Relaxed surfaces of SrLi2Ag2 (I4/mmm)

Miller indices refer to the conventional cell with roughly a = 4.4 Å, c = 12.2 Å. A slab's termination, or an adsorbate's site, needn't be the most stable one. Unless it was free, the lattice is the bulk crystal's, which may come from another functional.

A (112) slab (12 Ag, 12 Li and 6 Sr atoms), relaxed in r2SCAN:
30
Lattice="6.103 0 0 0 7.0109 0 0 0 30.346" pbc="T T F"
Ag 0 4.422 7.874
Li 1.462 2.179 8.403
Li 4.641 2.179 8.403
Sr 3.052 5.678 8.374
Ag 0 6.945 8.937
Ag 3.052 3.114 10.407
Li 1.535 0.84 11.069
Li 4.568 0.84 11.069
Sr 0 4.375 11.069
Ag 3.052 5.592 11.657
Ag 0 1.778 13.199
Sr 3.052 3.022 13.801
Li 1.524 6.534 13.809
Li 4.579 6.534 13.809
Ag 0 4.279 14.412
Ag 3.052 0.446 15.934
Sr 0 1.703 16.545
Li 1.527 5.202 16.537
Li 4.576 5.202 16.537
Ag 3.052 2.947 17.147
Ag 0 6.143 18.689
Sr 3.052 0.35 19.277
Li 1.516 3.885 19.277
Li 4.587 3.885 19.277
Ag 0 1.611 19.939
Ag 3.052 4.79 21.409
Li 1.589 2.546 21.943
Li 4.514 2.546 21.943
Sr 0 6.057 21.972
Ag 3.052 0.303 22.472

A (103) slab (10 Ag, 10 Li and 5 Sr atoms), relaxed in r2SCAN:
25
Lattice="4.3155 0 0 -2.1577 9.0412 0 0 0 28.9575" pbc="T T F"
Li 2.158 2.2 7.684
Ag 0 8.476 8.064
Sr 2.158 6 8.504
Ag 0 3.468 8.941
Li 0 0.65 9.197
Li 0 8.151 10.723
Ag 0 5.396 10.935
Sr 2.158 2.868 11.424
Ag 0 0.357 11.966
Li 2.158 6.618 12.224
Li 0 5.058 13.71
Ag 0 2.28 13.952
Sr 0 8.813 14.479
Ag 2.158 6.305 15.005
Li 2.158 3.527 15.247
Li 0 1.967 16.734
Ag 2.158 8.228 16.991
Sr 0 5.717 17.534
Ag 2.158 3.189 18.022
Li 2.158 0.434 18.234
Li 2.158 7.935 19.76
Ag 2.158 5.117 20.017
Sr 0 2.585 20.454
Ag 2.158 0.109 20.893
Li 0 6.385 21.274

A (101) slab (8 Ag, 8 Li and 4 Sr atoms), relaxed in r2SCAN with the first 8 atoms held:
20
Lattice="4.3155 0 0 -2.1577 6.6706 0 0 0 30.713" pbc="T T F"
Li 2.158 1.59 12.804
Ag 0 3.262 13.376
Ag 0 5.891 14.275
Li 0 0.892 14.846
Sr 2.158 3.879 15.867
Li 2.158 0.194 16.888
Ag 0 1.866 17.459
Ag 0 4.495 18.358
Sr 0 0.032 7.862
Li 2.158 3.025 8.76
Ag 0 4.679 9.261
Ag 2.158 0.651 10.148
Li 0 2.312 10.771
Sr 2.158 5.288 11.774
Li 2.158 6.185 18.939
Sr 2.158 2.478 19.945
Li 0 5.492 20.955
Ag 0 0.473 21.516
Ag 0 3.102 22.329
Li 2.158 4.742 22.908
